Relaxed crystal structures

Ag2MnSnS4 (I-4), relaxed in r2SCAN:
{"group": "I-4", "cell": {"a": 5.824, "c": 11.132}, "sites": [["Ag", "2a", 0, 0, 0], ["Ag", "2c", 0, 0.5, 0.25], ["Mn", "2b", 0, 0, 0.5], ["Sn", "2d", 0, 0.5, 0.75], ["S", "8g", 0.2285, 0.2505, 0.6239]]}

MnAu2GeS4 (I-4), relaxed in r2SCAN:
{"group": "I-4", "cell": {"a": 5.623, "c": 10.945}, "sites": [["Au", "2a", 0, 0, 0], ["Au", "2c", 0, 0.5, 0.25], ["Mn", "2b", 0, 0, 0.5], ["Ge", "2d", 0, 0.5, 0.75], ["S", "8g", 0.2228, 0.2638, 0.6305]]}

Ag2MnSiS4 (I-4), relaxed in r2SCAN:
{"group": "I-4", "cell": {"a": 5.694, "c": 10.552}, "sites": [["Ag", "2a", 0, 0, 0], ["Ag", "2c", 0, 0.5, 0.25], ["Mn", "2b", 0, 0, 0.5], ["Si", "2d", 0, 0.5, 0.75], ["S", "8g", 0.2068, 0.273, 0.6337]]}

Ag2MnGeSe4 (I-4), relaxed in r2SCAN:
{"group": "I-4", "cell": {"a": 6.01, "c": 11.298}, "sites": [["Ag", "2a", 0, 0, 0], ["Ag", "2c", 0, 0.5, 0.25], ["Mn", "2b", 0, 0, 0.5], ["Ge", "2d", 0, 0.5, 0.75], ["Se", "8g", 0.2216, 0.2633, 0.6287]]}

Cu2MnSiS4 (I-4), relaxed in r2SCAN:
{"group": "I-4", "cell": {"a": 5.269, "c": 10.592}, "sites": [["Cu", "2a", 0, 0, 0], ["Cu", "2c", 0, 0.5, 0.25], ["Mn", "2b", 0, 0, 0.5], ["Si", "2d", 0, 0.5, 0.75], ["S", "8g", 0.2445, 0.2724, 0.6336]]}
